Relaxed structures: TiN(001) on HfO2(100) (polar orthorhombic hafnia structure)

The metal film is strained to fit the substrate, and the learned potential PET-MAD placed it. DFT then relaxed the substrate's upper half and the film's two nearest planes, with the rest of the film rigid.

The substrate's slab alone (40 Hf and 80 O atoms), relaxed in r2SCAN+rVV10:
120
Lattice="-10.0359 5.0449 0 -5.0179 -10.0897 0 0 0 29.0888" pbc="T T F"
O -4.989 -8.825 5.5
O -10.007 -3.781 5.5
O -4.989 -3.781 5.5
O -10.007 1.264 5.5
O -4.989 1.264 5.5
O -12.582 -6.116 5.725
O -7.564 -6.116 5.725
O -12.582 -1.071 5.725
O -7.564 -1.071 5.725
O -2.546 -1.071 5.725
Hf -8.83 -7.549 6.446
Hf -3.812 -7.549 6.446
Hf -8.83 -2.504 6.446
Hf -3.812 -2.504 6.446
Hf -8.83 2.541 6.446
Hf -11.243 -4.945 6.627
Hf -6.225 -4.945 6.627
Hf -11.243 0.1 6.627
Hf -6.225 0.1 6.627
Hf -1.207 0.1 6.627
O -7.291 -8.423 7.285
O -12.309 -3.378 7.285
O -7.291 -3.378 7.285
O -2.273 -3.378 7.285
O -7.291 1.667 7.285
O -9.915 -6.271 7.59
O -4.897 -6.271 7.59
O -9.915 -1.227 7.59
O -4.897 -1.227 7.59
O -9.915 3.818 7.59
O -4.887 -8.783 8.073
O -9.905 -3.738 8.073
O -4.887 -3.738 8.073
O -9.905 1.307 8.073
O -4.887 1.307 8.073
O -12.265 -5.802 8.456
O -7.247 -5.802 8.456
O -12.265 -0.757 8.456
O -7.247 -0.757 8.456
O -2.229 -0.757 8.456
Hf -6.222 -7.526 9.026
Hf -11.24 -2.481 9.026
Hf -6.222 -2.481 9.026
Hf -11.24 2.564 9.026
Hf -6.222 2.564 9.026
Hf -13.9 -5.01 9.335
Hf -8.882 -5.01 9.335
Hf -3.864 -5.01 9.335
Hf -8.882 0.035 9.335
Hf -3.864 0.035 9.335
O -7.889 -8.26 9.875
O -12.907 -3.215 9.875
O -7.889 -3.215 9.875
O -2.871 -3.215 9.875
O -7.889 1.829 9.875
O -10.24 -6.309 10.414
O -5.222 -6.309 10.414
O -10.24 -1.264 10.414
O -5.222 -1.264 10.414
O -10.24 3.781 10.414
O -5.222 -8.831 10.576
O -10.24 -3.786 10.576
O -5.222 -3.786 10.576
O -10.24 1.258 10.576
O -5.222 1.258 10.576
O -12.859 -5.756 11.065
O -7.909 -5.806 11.06
O -12.842 -0.771 11.114
O -7.856 -0.682 11.109
O -2.858 -0.699 11.114
Hf -8.981 -7.586 11.62
Hf -3.897 -7.572 11.638
Hf -3.817 -2.453 11.597
Hf -8.863 -2.437 11.642
Hf -8.858 2.598 11.656
Hf -11.224 -4.963 11.937
Hf -11.306 0.209 11.896
Hf -6.363 -5.077 11.982
Hf -1.185 0.128 12.048
Hf -6.136 -0.102 12.108
O -7.102 -3.284 12.525
O -7.327 1.601 12.599
O -7.368 -8.286 12.684
O -2.544 -3.506 12.664
O -12.263 -3.293 12.705
O -4.842 -6.15 12.843
O -9.871 3.881 12.821
O -9.979 -6.244 12.891
O -10.169 -1.109 12.943
O -9.753 -3.614 13.142
O -4.84 -1.562 13.143
O -4.707 -8.746 13.183
O -4.904 1.264 13.25
O -9.982 1.471 13.437
O -12.321 -5.928 13.663
O -7.354 -0.959 13.677
O -2.084 -0.668 13.731
O -7.442 -5.776 13.776
Hf -6.252 2.506 14.239
Hf -8.789 0.158 14.443
Hf -13.342 -4.404 14.475
Hf -11.045 -2.31 14.472
Hf -9.133 -4.938 14.583
Hf -6.474 -2.742 14.584
Hf -10.726 3.188 14.576
Hf -7.824 -7.902 14.69
Hf -4.84 -6.19 14.795
O -5.183 -4.278 14.758
O -13.06 -2.113 14.953
Hf -3.702 -1.125 15.057
O -11.172 -4.135 15.232
O -9.538 -6.854 15.307
O -7.625 1.536 15.289
O -8.082 -3.52 15.419
O -9.982 -0.985 15.513
O -9.518 4.488 15.456
O -6.142 -7.406 15.563
O -2.25 -2.289 15.698
O -3.393 0.659 15.729
O -5.458 -1.632 15.802

The substrate's slab alone (40 Hf and 80 O atoms), relaxed in r2SCAN+rVV10:
120
Lattice="-10.0359 5.0449 0 -5.0179 -10.0897 0 0 0 29.0888" pbc="T T F"
O -4.989 -8.825 5.5
O -10.007 -3.781 5.5
O -4.989 -3.781 5.5
O -10.007 1.264 5.5
O -4.989 1.264 5.5
O -12.582 -6.116 5.725
O -7.564 -6.116 5.725
O -12.582 -1.071 5.725
O -7.564 -1.071 5.725
O -2.546 -1.071 5.725
Hf -8.83 -7.549 6.446
Hf -3.812 -7.549 6.446
Hf -8.83 -2.504 6.446
Hf -3.812 -2.504 6.446
Hf -8.83 2.541 6.446
Hf -11.243 -4.945 6.627
Hf -6.225 -4.945 6.627
Hf -11.243 0.1 6.627
Hf -6.225 0.1 6.627
Hf -1.207 0.1 6.627
O -7.291 -8.423 7.285
O -12.309 -3.378 7.285
O -7.291 -3.378 7.285
O -2.273 -3.378 7.285
O -7.291 1.667 7.285
O -9.915 -6.271 7.59
O -4.897 -6.271 7.59
O -9.915 -1.227 7.59
O -4.897 -1.227 7.59
O -9.915 3.818 7.59
O -4.887 -8.783 8.073
O -9.905 -3.738 8.073
O -4.887 -3.738 8.073
O -9.905 1.307 8.073
O -4.887 1.307 8.073
O -12.265 -5.802 8.456
O -7.247 -5.802 8.456
O -12.265 -0.757 8.456
O -7.247 -0.757 8.456
O -2.229 -0.757 8.456
Hf -6.222 -7.526 9.026
Hf -11.24 -2.481 9.026
Hf -6.222 -2.481 9.026
Hf -11.24 2.564 9.026
Hf -6.222 2.564 9.026
Hf -13.9 -5.01 9.335
Hf -8.882 -5.01 9.335
Hf -3.864 -5.01 9.335
Hf -8.882 0.035 9.335
Hf -3.864 0.035 9.335
O -7.889 -8.26 9.875
O -12.907 -3.215 9.875
O -7.889 -3.215 9.875
O -2.871 -3.215 9.875
O -7.889 1.829 9.875
O -10.24 -6.309 10.414
O -5.222 -6.309 10.414
O -10.24 -1.264 10.414
O -5.222 -1.264 10.414
O -10.24 3.781 10.414
O -5.222 -8.831 10.576
O -10.24 -3.786 10.576
O -5.222 -3.786 10.576
O -10.24 1.258 10.576
O -5.222 1.258 10.576
O -12.891 -5.767 11.085
O -7.874 -5.767 11.085
O -12.891 -0.722 11.085
O -7.873 -0.723 11.085
O -2.856 -0.723 11.085
Hf -8.88 -7.537 11.652
Hf -3.862 -7.537 11.652
Hf -8.88 -2.492 11.652
Hf -3.862 -2.492 11.652
Hf -8.88 2.553 11.652
Hf -11.242 -5.013 11.956
Hf -6.224 -5.013 11.956
Hf -11.242 0.032 11.956
Hf -6.224 0.032 11.956
Hf -1.206 0.032 11.956
O -7.253 -8.341 12.531
O -12.271 -3.296 12.531
O -7.253 -3.296 12.531
O -2.235 -3.296 12.531
O -7.253 1.749 12.531
O -9.903 -6.262 12.91
O -4.885 -6.262 12.91
O -9.903 -1.218 12.91
O -4.885 -1.218 12.91
O -9.903 3.827 12.91
O -4.899 -8.798 13.398
O -9.917 -3.754 13.398
O -4.899 -3.754 13.398
O -9.917 1.291 13.398
O -4.899 1.291 13.398
O -12.313 -5.913 13.69
O -7.295 -5.913 13.69
O -12.313 -0.868 13.69
O -7.295 -0.868 13.69
O -2.277 -0.868 13.69
Hf -6.226 -7.475 14.357
Hf -11.244 -2.43 14.357
Hf -6.226 -2.43 14.357
Hf -1.208 -2.43 14.357
Hf -6.226 2.615 14.357
Hf -13.848 -5.033 14.536
Hf -8.83 -5.033 14.536
Hf -3.812 -5.033 14.536
Hf -8.83 0.012 14.536
Hf -3.812 0.012 14.536
O -7.561 -8.648 15.259
O -12.579 -3.603 15.259
O -7.561 -3.603 15.259
O -2.543 -3.603 15.259
O -7.561 1.442 15.259
O -10.009 -6.307 15.482
O -4.991 -6.307 15.482
O -10.009 -1.263 15.482
O -4.991 -1.263 15.482
O -10.009 3.782 15.482

The strained film alone (52 N and 52 Ti atoms), relaxed in r2SCAN+rVV10:
104
Lattice="-10.0359 5.0449 0 -5.0179 -10.0897 0 0 0 29.0888" pbc="T T F"
N -7.714 -7.751 17.838
N -11.96 -6.587 17.838
N -5.012 -6.199 17.838
N -9.258 -5.035 17.838
N -2.31 -4.646 17.838
N -13.504 -3.87 17.838
N -6.556 -3.482 17.838
N -10.802 -2.318 17.838
N -3.854 -1.93 17.838
N -8.101 -0.766 17.838
N -1.152 -0.378 17.838
N -5.399 0.786 17.838
N -9.644 1.951 17.838
Ti -5.592 -8.334 17.978
Ti -9.837 -7.169 17.978
Ti -7.136 -5.617 17.978
Ti -11.382 -4.453 17.978
Ti -4.434 -4.065 17.978
Ti -8.68 -2.901 17.978
Ti -1.732 -2.513 17.978
Ti -12.925 -1.737 17.978
Ti -5.978 -1.348 17.978
Ti -10.224 -0.184 17.978
Ti -3.276 0.204 17.978
Ti -7.521 1.368 17.978
Ti -9.065 4.085 17.978
N -5.592 -8.333 19.918
N -9.837 -7.169 19.918
N -7.136 -5.617 19.918
N -11.382 -4.453 19.918
N -4.434 -4.065 19.918
N -8.68 -2.9 19.918
N -1.732 -2.512 19.918
N -12.925 -1.736 19.918
N -5.978 -1.348 19.918
N -10.224 -0.184 19.918
N -3.276 0.204 19.918
N -7.521 1.368 19.918
N -9.065 4.085 19.918
Ti -7.715 -7.751 19.951
Ti -11.96 -6.587 19.951
Ti -5.013 -6.199 19.951
Ti -9.259 -5.035 19.951
Ti -2.311 -4.647 19.951
Ti -13.505 -3.871 19.951
Ti -6.557 -3.483 19.951
Ti -10.803 -2.318 19.951
Ti -3.855 -1.93 19.951
Ti -8.101 -0.766 19.951
Ti -1.153 -0.378 19.951
Ti -5.399 0.786 19.951
Ti -9.644 1.95 19.951
Ti -5.592 -8.334 22.011
N -7.715 -7.752 22.011
Ti -9.838 -7.17 22.011
N -11.961 -6.588 22.011
N -5.013 -6.2 22.011
Ti -7.136 -5.617 22.011
N -9.259 -5.035 22.011
N -2.311 -4.647 22.011
Ti -11.382 -4.453 22.011
Ti -4.434 -4.065 22.011
N -13.505 -3.871 22.011
N -6.557 -3.483 22.011
Ti -8.68 -2.901 22.011
Ti -1.732 -2.513 22.011
N -10.803 -2.319 22.011
N -3.855 -1.931 22.011
Ti -12.926 -1.737 22.011
Ti -5.978 -1.349 22.011
N -8.101 -0.767 22.011
N -1.153 -0.379 22.011
Ti -10.224 -0.185 22.011
Ti -3.276 0.204 22.011
N -5.399 0.786 22.011
Ti -7.522 1.368 22.011
N -9.645 1.95 22.011
Ti -9.066 4.084 22.011
N -5.592 -8.334 24.123
Ti -7.715 -7.752 24.123
N -9.838 -7.17 24.123
Ti -11.961 -6.588 24.123
Ti -5.013 -6.2 24.123
N -7.136 -5.617 24.123
Ti -9.259 -5.035 24.123
Ti -2.311 -4.647 24.123
N -11.382 -4.453 24.123
N -4.434 -4.065 24.123
Ti -13.505 -3.871 24.123
Ti -6.557 -3.483 24.123
N -8.68 -2.901 24.123
N -1.732 -2.513 24.123
Ti -10.803 -2.319 24.123
Ti -3.855 -1.931 24.123
N -12.926 -1.737 24.123
N -5.978 -1.349 24.123
Ti -8.101 -0.767 24.123
Ti -1.153 -0.379 24.123
N -10.224 -0.185 24.123
N -3.276 0.204 24.123
Ti -5.399 0.786 24.123
N -7.522 1.368 24.123
Ti -9.645 1.95 24.123
N -9.066 4.084 24.123
